Relaxed surfaces of SbNi2Cu3O6 (C2/m)

Miller indices refer to the conventional cell with roughly a = 5.3 Å, b = 9.2 Å, c = 6.1 Å, beta = 106.8°. A slab's termination, or an adsorbate's site, needn't be the most stable one. Unless it was free, the lattice is the bulk crystal's, which may come from another functional.

A (010) slab (12 Cu, 8 Ni, 24 O and 4 Sb atoms), relaxed in r2SCAN+U:
48
Lattice="5.2991 0 0 -1.7291 11.5099 0 0 0 21.9294" pbc="T T F"
Ni 5.295 0 7.332
O 3.717 1.028 7.304
O 3.357 4.727 7.302
Ni 1.781 5.756 7.331
O 0.203 6.783 7.303
O -0.157 10.481 7.306
Cu 3.538 2.878 7.447
Cu 0.023 8.632 7.445
Sb 2.645 0.001 8.645
Sb 4.429 5.754 8.642
O 0.98 1.083 8.697
O 0.793 4.671 8.699
O 2.765 6.837 8.695
O 2.577 10.427 8.702
Cu 0.885 2.877 8.777
Cu 2.671 8.632 8.778
Ni 5.293 0.003 10.227
O 3.492 1.03 10.166
Cu 3.534 2.88 10.168
O 3.578 4.729 10.164
Ni 1.779 5.756 10.224
O -0.02 6.783 10.162
Cu 0.022 8.634 10.168
O 0.066 10.484 10.168
Ni 2.643 0.004 11.725
Ni 4.428 5.757 11.721
O 0.842 1.032 11.785
Cu 0.887 2.882 11.781
O 0.931 4.732 11.783
O 2.625 6.787 11.779
Cu 2.671 8.636 11.78
O 2.715 10.486 11.787
Cu 3.534 2.883 13.174
O 0.114 6.843 13.249
Cu 0.019 8.638 13.175
Sb 5.292 0.007 13.307
O 3.627 1.088 13.251
O 3.442 4.678 13.252
Sb 1.779 5.761 13.303
O -0.074 10.432 13.256
Cu 0.884 2.887 14.503
Cu 2.669 8.641 14.503
Ni 2.644 0.011 14.618
O 1.066 1.038 14.645
O 0.706 4.737 14.647
Ni 4.43 5.767 14.614
O 2.853 6.793 14.64
O 2.489 10.491 14.648

A (010) slab with CO added as an adsorbate (1 C, 12 Cu, 8 Ni, 25 O and 4 Sb atoms), relaxed in r2SCAN+U with the first 16 atoms held:
50
Lattice="5.2991 0 0 -1.7291 11.5099 0 0 0 21.9294" pbc="T T F"
O 3.628 1.037 6
O 3.448 4.713 5.993
O 0.121 6.793 5.992
O -0.073 10.467 6
Cu 3.539 2.875 6.146
Ni 1.784 5.754 6.061
Cu 0.028 8.63 6.144
Ni 3.561 11.503 6.07
Sb 2.64 0 7.371
O 0.944 1.057 7.439
O 0.831 4.697 7.438
Sb 4.433 5.754 7.364
O 2.738 6.813 7.433
O 2.607 10.452 7.447
Cu 0.886 2.877 7.508
Cu 2.671 8.632 7.513
O 3.485 1.032 8.893
Cu 3.537 2.88 8.885
O 3.59 4.727 8.891
O -0.026 6.786 8.889
Cu 0.021 8.632 8.885
O 0.068 10.48 8.895
Ni 5.29 0.001 8.987
Ni 1.784 5.758 8.979
Ni 2.643 0.005 10.446
O 0.838 1.03 10.541
Cu 0.89 2.877 10.535
O 0.944 4.723 10.523
Ni 4.431 5.757 10.454
O 2.621 6.785 10.537
Cu 2.668 8.631 10.544
O 2.715 10.48 10.542
Cu 3.562 2.904 11.947
Cu 0.023 8.625 11.915
O 3.602 1.074 11.992
O 3.506 4.733 12.04
O 0.07 6.804 11.999
O -0.042 10.447 11.987
Sb 5.291 0 12.061
Sb 1.774 5.744 12.054
Cu 0.906 2.847 13.264
Cu 2.617 8.646 13.276
Ni 2.644 0.002 13.357
O 0.979 1.019 13.444
O 0.819 4.665 13.398
O 2.679 6.819 13.438
O 2.573 10.479 13.438
Ni -0.872 5.814 13.461
C -0.119 6.679 15.095
O 0.364 7.075 16.031

A (010) slab with CO added as an adsorbate (1 C, 12 Cu, 8 Ni, 25 O and 4 Sb atoms), relaxed in r2SCAN+U with the first 16 atoms held:
50
Lattice="5.2991 0 0 -1.7291 11.5099 0 0 0 21.9294" pbc="T T F"
O 3.628 1.037 6
O 3.448 4.713 5.993
O 0.121 6.793 5.992
O -0.073 10.467 6
Cu 3.539 2.875 6.146
Ni 1.784 5.754 6.061
Cu 0.028 8.63 6.144
Ni 3.561 11.503 6.07
Sb 2.64 0 7.371
O 0.944 1.057 7.439
O 0.831 4.697 7.438
Sb 4.433 5.754 7.364
O 2.738 6.813 7.433
O 2.607 10.452 7.447
Cu 0.886 2.877 7.508
Cu 2.671 8.632 7.513
Cu 0.021 8.635 8.828
O 3.481 1.028 8.901
Cu 3.536 2.88 8.897
O 3.592 4.731 8.897
O -0.021 6.792 8.878
O 0.066 10.477 8.889
Ni 5.292 0.003 8.988
Ni 1.782 5.759 8.98
Ni -0.87 5.801 10.447
O 0.857 1.021 10.546
O 0.92 4.745 10.541
O 2.625 6.805 10.527
Cu 2.674 8.639 10.49
O 2.721 10.474 10.54
Ni 0.916 11.474 10.455
Cu 0.889 2.883 10.554
Cu 3.537 2.887 11.903
O 3.612 1.055 11.984
O 3.462 4.719 11.98
Sb 1.764 5.79 12.05
O 0.108 6.906 12.005
O -0.062 10.376 12.022
Sb -1.718 11.494 12.059
Cu 0.025 8.642 12.99
Ni 2.635 0.01 13.343
Cu 0.888 2.89 13.267
Ni -0.86 5.77 13.333
O 0.98 1.05 13.425
O 0.796 4.73 13.421
O 2.771 6.812 13.436
Cu 2.674 8.644 13.364
O 2.575 10.476 13.448
C 0.081 8.588 14.783
O 0.114 8.536 15.921

A (010) slab with CO added as an adsorbate (1 C, 12 Cu, 8 Ni, 25 O and 4 Sb atoms), relaxed in r2SCAN+U with the first 16 atoms held:
50
Lattice="5.2991 0 0 -1.7291 11.5099 0 0 0 21.9294" pbc="T T F"
O 3.628 1.037 6
O 3.448 4.713 5.993
O 0.121 6.793 5.992
O -0.073 10.467 6
Cu 3.539 2.875 6.146
Ni 1.784 5.754 6.061
Cu 0.028 8.63 6.144
Ni 3.561 11.503 6.07
Sb 2.64 0 7.371
O 0.944 1.057 7.439
O 0.831 4.697 7.438
Sb 4.433 5.754 7.364
O 2.738 6.813 7.433
O 2.607 10.452 7.447
Cu 0.886 2.877 7.508
Cu 2.671 8.632 7.513
O 3.478 1.03 8.896
Cu 3.534 2.877 8.886
O 3.591 4.725 8.888
O -0.02 6.783 8.893
Cu 0.02 8.629 8.888
O 0.064 10.476 8.888
Ni 5.287 0 8.986
Ni 1.787 5.753 8.99
Ni -0.857 5.74 10.446
Ni 0.902 11.5 10.447
O 0.822 1.022 10.545
O 0.951 4.722 10.542
Cu 2.681 8.624 10.512
O 2.709 10.465 10.519
Cu 0.885 2.871 10.553
O 2.637 6.785 10.552
Cu 3.517 2.841 11.924
Cu -0.013 8.602 11.855
O 3.572 1.018 12.018
O 3.484 4.665 11.969
O 0.093 6.792 12.012
O -0.054 10.417 11.959
Sb 1.799 5.746 12.077
Sb 3.547 11.484 12.06
Cu 0.906 2.832 13.275
O 0.975 0.993 13.436
O 0.815 4.672 13.426
Ni 4.443 5.681 13.368
O 2.58 10.381 13.371
Ni 0.909 11.419 13.389
O 2.795 6.742 13.46
Cu 3.314 8.584 13.732
C -0.621 9.144 14.785
O 0.165 9.908 15.133

A (010) slab with CO added as an adsorbate (1 C, 12 Cu, 8 Ni, 25 O and 4 Sb atoms), relaxed in r2SCAN+U with the first 16 atoms held:
50
Lattice="5.2991 0 0 -1.7291 11.5099 0 0 0 21.9294" pbc="T T F"
O 3.628 1.037 6
O 3.448 4.713 5.993
O 0.121 6.793 5.992
O -0.073 10.467 6
Cu 3.539 2.875 6.146
Ni 1.784 5.754 6.061
Cu 0.028 8.63 6.144
Ni 3.561 11.503 6.07
Sb 2.64 0 7.371
O 0.944 1.057 7.439
O 0.831 4.697 7.438
Sb 4.433 5.754 7.364
O 2.738 6.813 7.433
O 2.607 10.452 7.447
Cu 0.886 2.877 7.508
Cu 2.671 8.632 7.513
O 3.484 1.033 8.892
Cu 3.537 2.88 8.885
O 3.59 4.727 8.892
O -0.026 6.786 8.888
Cu 0.021 8.632 8.885
O 0.068 10.48 8.895
Ni 5.29 0.001 8.987
Ni 1.784 5.758 8.98
Ni 2.641 0.006 10.446
O 0.837 1.031 10.537
Cu 0.89 2.878 10.534
O 0.946 4.723 10.523
Ni 4.431 5.757 10.454
O 2.622 6.785 10.536
Cu 2.666 8.632 10.541
O 2.714 10.481 10.542
Cu 3.565 2.909 11.95
Cu 0.026 8.629 11.907
O 3.601 1.078 11.989
O 3.506 4.738 12.049
O 0.071 6.808 11.986
O -0.043 10.451 11.989
Sb 5.29 0.005 12.059
Sb 1.775 5.746 12.054
Cu 0.897 2.859 13.265
Cu 2.612 8.657 13.274
Ni 2.641 0.012 13.355
O 0.977 1.029 13.439
O 0.813 4.678 13.4
O 2.673 6.831 13.436
O 2.571 10.488 13.438
Ni -0.871 5.838 13.461
C -0.128 6.746 15.069
O 0.335 7.182 15.998

A (010) slab (12 Cu, 8 Ni, 24 O and 4 Sb atoms), relaxed in r2SCAN+U with the first 16 atoms held:
48
Lattice="5.2991 0 0 -1.7291 11.5099 0 0 0 21.9294" pbc="T T F"
O 3.628 1.037 6
O 3.448 4.713 5.993
O 0.121 6.793 5.992
O -0.073 10.467 6
Cu 3.539 2.875 6.146
Ni 1.784 5.754 6.061
Cu 0.028 8.63 6.144
Ni 3.561 11.503 6.07
Sb 2.64 0 7.371
O 0.944 1.057 7.439
O 0.831 4.697 7.438
Sb 4.433 5.754 7.364
O 2.738 6.813 7.433
O 2.607 10.452 7.447
Cu 0.886 2.877 7.508
Cu 2.671 8.632 7.513
O 3.484 1.032 8.893
Cu 3.536 2.879 8.885
O 3.588 4.727 8.889
O -0.024 6.786 8.887
Cu 0.022 8.634 8.885
O 0.067 10.481 8.895
Ni 5.29 0.003 8.989
Ni 1.783 5.757 8.983
Ni 2.641 0.003 10.448
Ni 4.431 5.758 10.442
O 0.835 1.034 10.542
Cu 0.887 2.881 10.546
O 0.938 4.728 10.537
O 2.625 6.788 10.537
Cu 2.672 8.636 10.545
O 2.718 10.483 10.543
Cu 3.537 2.882 11.922
Cu 0.022 8.637 11.921
O 3.595 1.062 11.994
O 3.477 4.702 11.991
O 0.085 6.817 11.988
O -0.041 10.456 11.995
Sb 5.291 0.004 12.066
Sb 1.781 5.759 12.061
Cu 0.886 2.883 13.285
Cu 2.67 8.638 13.285
Ni 2.641 0.006 13.368
O 0.978 1.046 13.436
O 0.794 4.721 13.432
Ni 4.43 5.762 13.362
O 2.766 6.801 13.431
O 2.575 10.475 13.437
